Relaxed surfaces of Nb3Si2 (P4/mbm)

Miller indices refer to the conventional cell with roughly a = 6.7 Å, c = 3.5 Å. A slab's termination, or an adsorbate's site, needn't be the most stable one. Unless it was free, the lattice is the bulk crystal's, which may come from another functional.

A (211) slab (60 Nb and 40 Si atoms), relaxed in r2SCAN:
100
Lattice="9.7154 0 0 -4.6646 14.312 0 0 0 26.1955" pbc="T T F"
Nb 0.183 0.098 7.683
Si 6.76 6.582 8.124
Si -0.407 13.702 8.112
Si 3.066 2.966 8.188
Si 5.599 10.096 8.188
Nb -0.421 6.098 8.391
Nb 2.171 13.308 8.364
Si 7.84 1.442 8.481
Si 4.438 12.123 8.541
Nb 7.445 4.045 8.633
Si 1.937 4.976 8.645
Nb 4.6 5.136 8.646
Si 0.708 8.549 8.624
Nb 0.243 11.17 8.605
Nb -2.64 12.358 8.653
Nb 0.373 2.763 8.775
Nb 2.9 10.001 8.758
Nb 5.232 1.748 9.05
Nb -1.943 8.91 9.056
Nb 2.511 0.813 9.598
Nb 5.069 7.976 9.631
Nb 2.256 7.017 10.356
Nb 4.794 14.157 10.373
Si 6.818 0.269 10.541
Si 5.653 3.809 10.547
Si -0.374 7.415 10.55
Si -1.552 10.975 10.528
Nb 0.202 4.801 10.763
Nb 7.097 6.048 10.8
Nb 2.73 11.958 10.756
Nb -0.067 13.179 10.784
Nb 2.983 3.624 10.876
Nb 5.488 10.783 10.877
Si 0.816 2.21 11.139
Si 4.454 5.839 11.105
Si 3.334 9.361 11.107
Si -2.727 12.992 11.128
Nb 7.848 2.608 11.215
Nb 0.639 9.756 11.216
Nb 5.044 1.651 11.942
Nb -2.152 8.809 11.94
Nb 2.271 0.689 12.721
Nb 4.787 7.835 12.716
Si 9.317 1.037 12.825
Si 8.166 4.633 12.794
Si 2.127 8.19 12.8
Si 0.975 11.783 12.801
Nb 5.515 4.429 13.129
Nb 2.718 5.636 13.098
Nb -0.078 6.842 13.066
Nb -1.666 11.586 13.137
Nb 5.244 12.792 13.098
Nb 2.438 13.997 13.058
Si 3.31 3.082 13.395
Si 6.986 6.638 13.401
Si 5.836 10.235 13.37
Si -0.203 13.801 13.395
Nb 0.649 3.436 13.479
Nb 3.166 10.583 13.475
Nb 7.589 2.463 14.256
Nb 0.393 9.62 14.253
Nb 4.798 1.516 14.979
Nb -2.411 8.664 14.98
Si 2.102 1.91 15.089
Si 0.983 5.433 15.091
Si 4.621 9.061 15.056
Si 3.499 12.591 15.067
Nb -0.051 0.488 15.318
Nb 2.454 7.647 15.32
Nb -1.66 5.223 15.395
Nb 5.235 6.47 15.432
Nb 0.839 12.405 15.411
Nb -1.958 13.626 15.44
Si 5.811 3.857 15.646
Si -0.216 7.462 15.648
Si 6.988 0.297 15.667
Si -1.381 11.003 15.655
Nb 3.181 4.254 15.84
Nb 5.694 11.426 15.823
Nb 0.368 3.295 16.564
Nb 2.926 10.459 16.598
Nb 7.38 2.361 17.139
Nb 0.205 9.524 17.146
Nb 2.537 1.27 17.438
Nb 5.064 8.508 17.42
Nb 0.837 6.135 17.55
Nb 3.412 13.226 17.543
Nb 5.194 0.101 17.59
Si 4.728 2.722 17.572
Si 3.5 6.296 17.55
Nb -2.008 7.226 17.562
Si -2.403 9.83 17.714
Si -3.666 13.461 17.654
Nb 5.858 5.173 17.805
Nb -1.399 12.275 17.831
Si -0.162 1.175 18.008
Si 2.371 8.305 18.007
Si -1.323 4.689 18.072
Si 1.179 11.881 18.083
Nb 5.254 11.173 18.512

A (211) slab (30 Nb and 20 Si atoms), relaxed in r2SCAN with the first 17 atoms held:
50
Lattice="7.5886 0 0 -3.2332 9.1616 0 0 0 25.4461" pbc="T T F"
Nb 2.739 6.323 11.207
Nb 4.573 4.007 11.956
Si 5.115 1.381 12.077
Si -1.105 8.273 12.058
Nb -0.247 2.796 12.348
Nb 3.891 8.918 12.313
Nb -0.03 5.835 12.383
Si 1.98 4.21 12.619
Si 4.966 6.48 12.639
Nb 2.521 1.584 12.741
Nb 1.122 8.43 13.49
Nb 2.956 6.115 14.239
Si 0.512 1.219 14.341
Si 3.498 3.488 14.361
Nb 5.507 1.864 14.596
Nb 5.725 4.903 14.631
Nb -1.646 7.942 14.666
Si 2.166 4.005 7.439
Si 5.098 6.293 7.369
Nb -2.87 8.836 7.642
Si 0.621 2.278 7.897
Nb -0.402 4.75 7.897
Nb -0.314 7.786 7.872
Si 2.03 9.084 7.881
Nb 3.153 1.509 8.019
Nb 2.581 6.461 8.315
Nb 4.351 4.228 8.873
Nb 6.195 1.895 9.621
Si 0.5 6.169 9.802
Si 3.461 8.446 9.799
Nb 1.378 0.703 10.031
Nb -2.085 6.793 10.046
Nb 1.567 3.716 10.12
Si 3.621 2.133 10.364
Si -1.017 4.363 10.353
Nb 0.916 8.627 10.475
Si 0.41 6.306 14.901
Si 3.358 8.588 14.924
Nb 0.898 3.679 15.08
Nb 2.715 1.398 15.864
Nb 1.275 8.277 16.403
Nb 3.853 4.069 16.708
Nb -0.064 0.918 16.807
Nb 4.147 6.971 16.844
Si -1.169 3.337 16.878
Si 1.838 5.724 16.986
Nb -0.799 5.865 17.064
Si 4.918 1.56 17.287
Si -1.274 8.432 17.335
Nb 1.247 3.336 17.767

A (201) slab (30 Nb and 20 Si atoms), relaxed in r2SCAN:
50
Lattice="6.7319 0 0 0 9.7154 0 0 0 25.7217" pbc="T T F"
Si 5.859 0.746 7.316
Si 4.239 5.603 7.316
Nb 4.553 2.919 7.854
Nb 5.545 7.777 7.854
Nb 3.41 0.276 8.116
Nb 6.688 5.134 8.116
Si 2.462 4.43 8.341
Si 0.904 9.288 8.341
Nb 1.155 2.198 8.497
Nb 2.211 7.055 8.497
Si 5.933 3.323 9.854
Si 4.165 8.181 9.854
Nb 5.607 0.628 10.097
Nb 4.491 5.486 10.097
Nb 3.375 2.728 10.385
Nb 6.722 7.586 10.385
Nb 1.18 4.786 10.806
Nb 2.186 9.644 10.806
Si 0.86 2.126 11.064
Si 2.506 6.984 11.064
Si 4.21 0.978 12.243
Si 5.888 5.835 12.243
Nb 5.586 3.171 12.491
Nb 4.512 8.029 12.491
Nb 0 0.386 12.861
Nb 3.366 5.244 12.861
Nb 2.22 2.459 13.231
Nb 1.146 7.316 13.231
Si 0.844 4.652 13.479
Si 2.522 9.51 13.479
Si 4.226 3.504 14.657
Si 5.872 8.362 14.657
Nb 4.546 0.844 14.915
Nb 5.552 5.701 14.915
Nb 0.009 2.902 15.337
Nb 3.357 7.76 15.337
Nb 1.125 0.144 15.625
Nb 2.241 5.002 15.625
Si 2.567 2.307 15.867
Si 0.799 7.164 15.867
Nb 4.521 3.432 17.224
Nb 5.577 8.29 17.224
Si 5.828 1.2 17.381
Si 4.27 6.058 17.381
Nb 3.322 0.496 17.605
Nb 0.044 5.354 17.605
Nb 1.187 2.711 17.868
Nb 2.179 7.568 17.868
Si 0.873 0.027 18.405
Si 2.493 4.884 18.405

A (221) slab (36 Nb and 24 Si atoms), relaxed in r2SCAN:
60
Lattice="9.5204 0 0 4.7602 8.4693 0 0 0 26.5915" pbc="T T F"
Si 11.963 6.25 7.263
Nb 13.529 8.268 7.776
Si 1.208 1.48 8.218
Nb 2.388 3.868 8.223
Si 3.581 1.492 8.321
Nb 4.765 5.855 8.464
Nb 9.615 5.92 8.496
Nb 7.129 7.585 8.936
Si 7.212 4.993 9.011
Si 7.093 0.952 9.268
Nb 8.841 2.925 9.454
Nb 5.432 2.976 9.482
Nb 11.832 6.844 9.965
Nb 4.751 0.204 10.291
Nb 9.538 0.184 10.322
Si 3.573 4.492 10.381
Si 10.683 4.458 10.374
Nb 2.369 2.089 10.734
Si 7.148 3.801 11.286
Nb 8.768 5.895 11.331
Nb 5.507 5.898 11.354
Si 7.159 8.041 11.365
Nb 7.137 1.245 11.942
Nb 4.77 3.109 12.282
Nb 9.509 3.102 12.283
Si 13.093 7.348 12.314
Si 10.685 7.359 12.319
Nb 11.892 4.991 12.702
Nb 0.735 0.324 13.29
Nb 4.025 0.34 13.302
Si 2.378 2.46 13.269
Si 7.143 6.674 13.322
Nb 7.149 4.143 13.89
Si 5.948 1.785 14.277
Si 8.356 1.775 14.273
Nb 4.751 6.025 14.309
Nb 9.531 6.032 14.308
Nb 11.904 7.889 14.65
Si 2.362 1.093 15.226
Nb 4.013 3.236 15.237
Nb 10.273 3.239 15.261
Si 11.893 5.333 15.305
Nb 7.151 7.045 15.857
Si 5.948 4.642 16.211
Si 8.358 4.676 16.217
Nb 4.743 0.48 16.27
Nb 9.53 0.461 16.301
Nb 7.208 2.29 16.627
Nb 4.089 6.158 17.11
Nb 10.2 6.209 17.138
Si 11.948 8.181 17.323
Si 11.828 4.141 17.581
Nb 2.392 1.549 17.656
Nb 9.426 3.214 18.095
Nb 4.755 3.279 18.127
Si 5.94 7.641 18.271
Nb 7.132 5.266 18.368
Si 8.313 7.654 18.373
Nb 5.512 0.866 18.815
Si 7.077 2.884 19.329

A (111) slab (48 Nb and 32 Si atoms), relaxed in r2SCAN:
80
Lattice="9.5204 0 0 0 11.8198 0 0 0 26.0645" pbc="T T F"
Si 5.958 6.017 7.408
Si 8.323 6.017 7.408
Nb 2.38 2.583 8.031
Si 2.38 5.174 8.024
Nb 7.14 8.309 8.014
Si 7.14 11.021 7.967
Nb 0.056 4.178 8.805
Nb 4.704 4.178 8.805
Nb 0.697 7.049 8.9
Nb 4.064 7.049 8.9
Nb 4.801 10.124 8.911
Nb 9.479 10.124 8.911
Nb 5.496 1.066 8.962
Nb 8.784 1.066 8.962
Si 2.38 9.133 9.105
Si 7.14 3.158 9.154
Nb 7.14 5.732 9.821
Nb 2.38 11.663 9.822
Si 1.175 2.235 10.217
Si 3.585 2.235 10.217
Si 5.941 8.142 10.249
Si 8.339 8.142 10.249
Nb 2.38 4.591 10.681
Nb 7.14 10.491 10.659
Si 7.14 1.324 10.931
Si 2.38 7.224 10.89
Nb 0 0.316 11.602
Nb 4.76 0.316 11.602
Nb 5.495 3.296 11.616
Nb 8.785 3.296 11.616
Nb 0.009 6.219 11.6
Nb 4.751 6.219 11.6
Nb 0.738 9.184 11.616
Nb 4.022 9.184 11.616
Si 7.14 5.272 12.332
Si 2.38 11.18 12.323
Nb 2.38 1.966 12.587
Nb 7.14 7.862 12.609
Si 1.177 4.312 13.034
Si 3.583 4.312 13.034
Si 5.937 10.218 13.031
Si 8.343 10.218 13.031
Nb 7.14 0.745 13.477
Nb 2.38 6.668 13.456
Si 7.14 3.35 13.741
Si 2.38 9.258 13.732
Nb 5.498 5.346 14.448
Nb 8.782 5.346 14.448
Nb 0.735 11.235 14.448
Nb 4.025 11.235 14.448
Nb 0 2.394 14.462
Nb 4.76 2.394 14.462
Nb 4.769 8.311 14.464
Nb 9.511 8.311 14.464
Si 2.38 1.386 15.134
Si 7.14 7.306 15.175
Nb 2.38 4.039 15.406
Nb 7.14 9.939 15.383
Si 5.936 0.476 15.847
Si 8.345 0.476 15.847
Si 1.181 6.388 15.815
Si 3.579 6.388 15.815
Nb 7.14 2.867 16.242
Nb 2.38 8.798 16.244
Si 2.38 11.372 16.911
Si 7.14 5.397 16.96
Nb 0.736 1.644 17.102
Nb 4.024 1.644 17.102
Nb 0.041 4.406 17.153
Nb 4.719 4.406 17.153
Nb 5.457 7.481 17.165
Nb 8.824 7.481 17.165
Nb 4.816 10.352 17.259
Nb 9.464 10.352 17.259
Nb 7.14 0.128 18.033
Si 7.14 9.356 18.04
Si 2.38 3.509 18.098
Nb 2.38 6.222 18.05
Si 1.197 8.513 18.657
Si 3.563 8.513 18.657
